Relaxed structures: P-3m1 Sc2C(01-11) on C2/c NdNbO4(110)

3 cells of Sc2C(01-11) on 2 of NdNbO4(110), with [1-213] along [1-10]; the film is strained by +3.8% and −1.4% in the plane and −0.5% along its normal. The learned potential PET-MAD placed the film on the substrate, for up to three pairs of terminations. DFT then relaxed up to 6 Å on each side of the interface, with the rest of the substrate held and the rest of the film rigid, and the same atoms of each slab alone.

The interface (15 C, 16 Nb, 16 Nd, 64 O and 30 Sc atoms), relaxed in r2SCAN+rVV10:
141
Lattice="-2.3752 6.2661 0 -7.9384 -6.2661 0 0 0 44.8" pbc="T T F"
O -6.175 0.091 6.756
O -1.019 0.091 6.756
Nd -7.725 -1.774 7.073
Nd -2.568 -1.774 7.073
O -6.836 -3.953 7.4
O -4.055 2.313 7.4
O -6.567 2.91 7.731
O -1.41 2.91 7.731
Nb -8.024 -5.28 8.046
Nb -5.243 0.986 8.046
O -9.079 -0.371 8.352
O -3.922 -0.371 8.352
O -6.577 -1.803 8.999
O -3.796 4.463 8.999
Nb -5.378 -3.262 9.211
Nb -2.597 3.004 9.211
O -6.349 1.111 9.628
O -1.192 1.111 9.628
O -6.508 -4.477 10.142
O -3.726 1.789 10.142
O -4.258 -2.521 10.49
O -1.476 3.745 10.49
Nd -8.014 -0.468 10.564
Nd -2.858 -0.468 10.564
Nd -8.211 -4.115 11.905
Nd -5.43 2.151 11.905
O -6.818 -2.094 11.96
O -4.037 4.173 11.96
O -9.649 -0.109 12.386
O -4.493 -0.109 12.386
O -7.071 0.552 12.705
O -1.914 0.552 12.705
Nb -5.633 -1.413 13.209
Nb -2.851 4.854 13.209
O -4.448 -2.814 13.453
O -1.666 3.452 13.453
O -7.021 -4.146 13.994
O -4.24 2.12 13.994
Nb -8.211 0.719 14.238
Nb -3.055 0.719 14.238
O -6.774 -1.245 14.742
O -1.617 -1.245 14.742
O -9.352 -0.585 15.06
O -4.195 -0.585 15.06
Nd -8.415 -2.845 15.542
O -7.026 1.4 15.487
O -1.869 1.4 15.487
Nd -5.633 3.421 15.542
Nd -5.836 -0.217 16.811
Nd -0.679 -0.216 16.811
O -7.225 -4.461 16.866
O -4.443 1.805 16.866
O -4.899 -2.476 17.292
O -2.117 3.79 17.292
O -7.477 -1.816 17.611
O -2.321 -1.816 17.611
Nb -6.039 -3.78 18.115
Nb -3.258 2.486 18.115
O -7.229 1.085 18.359
O -2.073 1.084 18.359
O -9.803 -0.248 18.9
O -4.646 -0.247 18.9
Nb -8.618 -1.649 19.144
Nb -3.461 -1.649 19.144
O -7.18 -3.613 19.647
O -4.398 2.653 19.647
O -4.602 -2.953 19.966
O -1.82 3.313 19.966
O -7.43 -0.968 20.387
O -2.286 -0.977 20.401
Nd -0.884 1.043 20.439
Nd -6.05 1.06 20.459
Nd -6.242 -2.579 21.727
Nd -3.465 3.655 21.709
O -10.023 -0.579 21.756
O -4.897 -0.556 21.823
O -7.719 1.448 22.147
O -2.533 1.359 22.207
O -7.897 -4.162 22.509
O -5.126 2.087 22.596
Nb -8.851 0.161 23
Nb -3.696 0.109 23.064
O -7.7 -1.288 23.248
O -2.559 -1.36 23.265
O -2.323 3.518 23.82
O -5.099 -2.624 23.909
Nb -1.069 2.124 24.063
Nb -6.266 2.251 24.144
O -7.725 -5.95 24.423
O -4.814 0.344 24.613
O -7.442 0.944 24.805
O -2.296 0.857 24.886
Nd -3.623 4.879 25.199
Nd -6.587 -1.222 25.282
O -8.013 -3.293 25.394
O -5.106 2.909 25.513
Sc -3.797 1.258 26.384
Sc -8.617 -3.184 27.349
C -2.932 3.405 27.447
C -7.99 -1.085 27.691
C -5.484 0.983 27.77
Sc -7.702 1.165 27.844
Sc -5.249 3.306 27.785
Sc -2.379 5.526 28.045
Sc -5.723 -1.152 28.159
Sc -2.843 3.026 29.728
Sc -8.077 -1.163 30
Sc -5.396 1.037 29.992
C -5.05 3.246 30.097
C -7.681 1.067 30.156
C -2.425 5.263 30.163
Sc -7.566 -4.959 30.425
Sc -2.332 -0.811 30.411
Sc -4.965 -2.95 30.488
Sc -7.608 0.942 32.402
Sc -4.962 3.031 32.402
Sc -2.316 5.12 32.402
C -7.477 -5.142 32.689
C -4.831 -3.054 32.689
C -2.185 -0.965 32.689
Sc -7.079 -2.875 32.977
Sc -4.433 -0.787 32.977
Sc -1.786 1.302 32.977
Sc -7.393 -5.267 34.968
Sc -4.746 -3.178 34.968
Sc -2.1 -1.089 34.968
C -7.019 -3.021 35.209
C -4.373 -0.932 35.209
C -1.727 1.157 35.209
Sc -6.667 -0.757 35.388
Sc -4.021 1.332 35.388
Sc -1.374 3.42 35.388
Sc -7.01 -3.068 37.447
Sc -4.364 -0.979 37.447
Sc -1.718 1.109 37.447
C -6.645 -0.81 37.618
C -3.999 1.278 37.618
C -1.353 3.367 37.618
Sc -8.828 -0.759 37.865
Sc -6.182 1.33 37.865
Sc -3.536 3.418 37.865

The strained slab of P-3m1 Sc2C(01-11) alone (15 C and 30 Sc atoms), relaxed in r2SCAN+rVV10:
45
Lattice="-2.3752 6.2661 0 -7.9384 -6.2661 0 0 0 24" pbc="T T F"
Sc -8.524 -3.351 6.857
Sc -5.877 -1.262 6.857
Sc -3.231 0.827 6.857
C -8.073 -1.202 7.08
C -5.426 0.887 7.08
C -2.78 2.975 7.08
Sc -7.731 1.071 7.225
Sc -5.085 3.16 7.225
Sc -2.439 5.248 7.225
Sc -8.076 -1.246 9.292
Sc -5.43 0.842 9.292
Sc -2.784 2.931 9.292
C -7.71 0.998 9.465
C -5.064 3.087 9.465
C -2.418 5.176 9.465
Sc -7.623 -5.101 9.712
Sc -4.977 -3.013 9.712
Sc -2.331 -0.924 9.712
Sc -7.655 0.864 11.708
Sc -5.009 2.953 11.708
Sc -2.363 5.042 11.708
C -7.524 -5.22 11.994
C -4.878 -3.131 11.994
C -2.232 -1.043 11.994
Sc -7.126 -2.953 12.283
Sc -4.48 -0.864 12.283
Sc -1.833 1.224 12.283
Sc -7.44 -5.345 14.274
Sc -4.793 -3.256 14.274
Sc -2.147 -1.167 14.274
C -7.066 -3.099 14.514
C -4.42 -1.01 14.514
C -1.774 1.079 14.514
Sc -6.714 -0.835 14.694
Sc -4.068 1.254 14.694
Sc -1.421 3.342 14.694
Sc -7.057 -3.146 16.753
Sc -4.411 -1.057 16.753
Sc -1.765 1.032 16.753
C -6.692 -0.888 16.924
C -4.046 1.2 16.924
C -1.4 3.289 16.924
Sc -8.875 -0.837 17.17
Sc -6.229 1.252 17.17
Sc -3.583 3.341 17.17
